Relaxed structures from a DFT study of a free-standing (-101) film of 8 cation layers cut from monoclinic (P21/c) Hf0.5Zr0.5O2; Hf and Zr in alternate planes, with 2 H2O taken up on each face per 35 Å² cell

They can include metastable forms, forms that only their symmetry keeps from distorting, and reference structures, such as a clean host or a free molecule. Many lattices were held, and may come from another functional. Learned potentials proposed many of the starting structures, and made any amorphous part.

A film (8 H, 8 Hf, 36 O and 8 Zr atoms), relaxed in r2SCAN+rVV10:
60
Lattice="5.2088 0 0 0 6.7262 0 0 0 33.3" pbc="T T F"
H 4.777 0.27 7.013
O 5.121 1.001 7.529
H 0.549 2.973 7.796
H 2.589 3.552 8.561
O 3.253 4.281 8.565
O 0.822 3.081 8.718
H 2.68 5.073 8.676
Hf 0.161 1.031 9.51
O 1.226 5.875 9.599
O 3.986 6.332 9.989
Zr 4.981 4.456 10.053
O 4.248 2.448 10.508
O 1.706 1.36 10.802
Zr 2.375 6.126 11.383
O 1.298 4.11 11.543
O 3.827 4.564 11.859
Hf 2.803 2.621 11.972
O 3.423 0.707 12.616
O 0.805 6.291 12.755
Hf 0.205 4.366 13.426
O 1.252 2.401 13.544
O 3.946 2.866 13.812
Zr 4.983 0.878 13.945
O 4.347 5.644 14.611
O 1.746 4.581 14.743
Zr 2.38 2.617 15.394
O 1.34 0.633 15.536
O 3.856 1.103 15.799
Hf 2.807 5.867 15.937
O 3.405 3.924 16.601
O 0.8 2.814 16.699
Hf 0.203 0.871 17.364
O 1.252 5.634 17.503
O 3.944 6.105 17.765
Zr 4.985 4.121 17.908
O 4.351 2.157 18.558
O 1.742 1.093 18.692
Zr 2.379 5.859 19.356
O 1.342 3.871 19.49
O 3.857 4.336 19.757
Hf 2.81 2.371 19.875
O 3.412 0.446 20.545
O 0.82 6.03 20.684
Hf 0.2 4.117 21.329
O 1.225 2.173 21.443
O 3.903 2.627 21.759
Zr 4.981 0.611 21.919
O 4.313 5.377 22.5
O 1.646 4.289 22.793
Zr 2.379 2.282 23.249
O 1.384 0.405 23.312
O 3.833 0.863 23.703
Hf 2.768 5.706 23.791
H 0.078 1.663 24.625
O 3.429 3.656 24.583
O 0.651 2.455 24.737
H 5.196 3.184 24.741
H 3.156 3.764 25.506
O 2.519 5.736 25.773
H 2.174 6.467 26.287

A film (8 H, 8 Hf, 36 O and 8 Zr atoms), relaxed in r2SCAN+rVV10:
60
Lattice="5.2088 0 0 0 6.7262 0 0 0 33" pbc="T T F"
H 4.765 0.286 7.017
O 5.127 1.01 7.53
H 0.56 2.976 7.795
H 2.599 3.554 8.565
O 3.265 4.282 8.572
O 0.838 3.084 8.715
H 2.694 5.075 8.679
Hf 0.178 1.035 9.51
O 1.242 5.88 9.597
O 4.003 6.336 9.985
Zr 4.998 4.459 10.052
O 4.267 2.452 10.509
O 1.724 1.365 10.8
Zr 2.394 6.131 11.379
O 1.316 4.114 11.541
O 3.846 4.569 11.858
Hf 2.822 2.625 11.972
O 3.446 0.711 12.613
O 0.828 6.295 12.756
Hf 0.227 4.37 13.427
O 1.274 2.406 13.544
O 3.967 2.87 13.811
Zr 5.004 0.882 13.945
O 4.366 5.649 14.609
O 1.765 4.585 14.747
Zr 2.404 2.621 15.395
O 1.363 0.637 15.536
O 3.881 1.107 15.801
Hf 2.829 5.872 15.94
O 3.43 3.927 16.603
O 0.822 2.817 16.7
Hf 0.229 0.875 17.368
O 1.276 5.641 17.506
O 3.969 6.109 17.769
Zr 5.011 4.125 17.907
O 4.383 2.159 18.568
O 1.777 1.101 18.689
Zr 2.407 5.867 19.364
O 1.372 3.874 19.487
O 3.885 4.338 19.761
Hf 2.838 2.37 19.883
O 3.427 0.448 20.565
O 0.835 6.05 20.675
Hf 0.227 4.121 21.31
O 1.263 2.175 21.459
O 3.95 2.621 21.768
Zr 5.014 0.617 21.946
O 4.364 5.378 22.499
O 1.749 4.321 22.689
Zr 2.425 2.283 23.257
O 1.377 0.451 23.367
O 3.819 0.836 23.703
Hf 2.771 5.705 23.739
O 3.608 3.669 24.519
H 0.032 2.95 24.739
O 0.996 2.859 24.951
H 1.244 3.766 25.274
H 3.366 3.683 25.454
O 2.024 5.346 25.615
H 1.43 6.006 25.983

A film (8 H, 8 Hf, 36 O and 8 Zr atoms), relaxed in r2SCAN+rVV10:
60
Lattice="5.2088 0 0 0 6.7262 0 0 0 33.5" pbc="T T F"
H 0.237 0.937 7.016
H 4.973 4.181 7.577
O 4.965 0.573 7.76
H 4.505 5.692 7.799
O 4.331 4.731 8.047
O 0.891 2.963 8.94
H 1.846 3.071 8.866
Hf 0.133 1.029 9.711
O 1.227 5.898 9.838
Zr 5.018 4.47 10.215
O 3.963 6.307 10.171
O 4.077 2.517 10.456
O 1.603 1.348 11.078
Zr 2.382 6.113 11.555
O 1.303 4.1 11.73
O 3.859 4.538 12.029
Hf 2.815 2.621 12.137
O 3.535 0.738 12.69
O 0.886 6.267 13.011
Hf 0.221 4.358 13.618
O 1.279 2.395 13.734
O 3.952 2.857 13.99
Zr 5.002 0.871 14.127
O 4.309 5.649 14.749
O 1.721 4.56 14.981
Zr 2.394 2.608 15.587
O 1.354 0.624 15.734
O 3.878 1.093 15.981
Hf 2.82 5.858 16.131
O 3.447 3.918 16.771
O 0.835 2.797 16.919
Hf 0.218 0.861 17.56
O 1.265 5.624 17.704
O 3.953 6.096 17.957
Zr 4.999 4.109 18.105
O 4.35 2.147 18.744
O 1.744 1.078 18.902
Zr 2.39 5.848 19.555
O 1.355 3.86 19.692
O 3.871 4.325 19.953
Hf 2.822 2.359 20.075
O 3.43 0.436 20.74
O 0.835 6.018 20.891
Hf 0.21 4.105 21.529
O 1.234 2.161 21.644
O 3.911 2.617 21.959
Zr 4.99 0.599 22.122
O 4.318 5.366 22.698
O 1.651 4.277 22.996
O 1.391 0.393 23.515
Zr 2.385 2.271 23.451
O 3.839 0.851 23.903
Hf 2.774 5.694 23.991
H 0.083 1.652 24.824
O 3.436 3.645 24.785
O 0.655 2.446 24.933
H 5.198 3.174 24.936
H 3.164 3.755 25.707
O 2.524 5.725 25.972
H 2.178 6.457 26.484
